Relaxed structures: Mg2MoN2Cl

In Mg2MoN2Cl, one Mo atom in 4 was replaced by W or Bi. All runs used one cell of 24 atoms, in which the atoms and the lattice relaxed.

W substituting for Mo in Mg2MoN2Cl (P-6m2), 1 in 4, relaxed in PBEsol (VASP):
{"group": "P-6m2", "cell": {"a": 6.119, "c": 9.665}, "sites": [["Cl", "1e", "2/3", "1/3", 0], ["Cl", "3j", 0.1667, 0.3335, 0], ["Mg", "2i", "2/3", "1/3", 0.2462], ["Mg", "6n", 0.1678, 0.3355, 0.2443], ["Mo", "3k", 0.5011, 0.0022, 0.5], ["N", "2h", "1/3", "2/3", 0.3653], ["N", "6n", 0.3292, 0.1646, 0.3655], ["W", "1b", 0, 0, 0.5]]}

Bi substituting for Mo in Mg2MoN2Cl (P-6m2), 1 in 4, relaxed in PBEsol (VASP):
{"group": "P-6m2", "cell": {"a": 6.356, "c": 9.451}, "sites": [["Bi", "1b", 0, 0, 0.5], ["Cl", "1e", "2/3", "1/3", 0], ["Cl", "3j", 0.167, 0.334, 0], ["Mg", "2i", "2/3", "1/3", 0.2386], ["Mg", "6n", 0.1671, 0.3341, 0.2506], ["Mo", "3k", 0.5023, 0.0047, 0.5], ["N", "2h", "1/3", "2/3", 0.3641], ["N", "6n", 0.3559, 0.178, 0.3487]]}
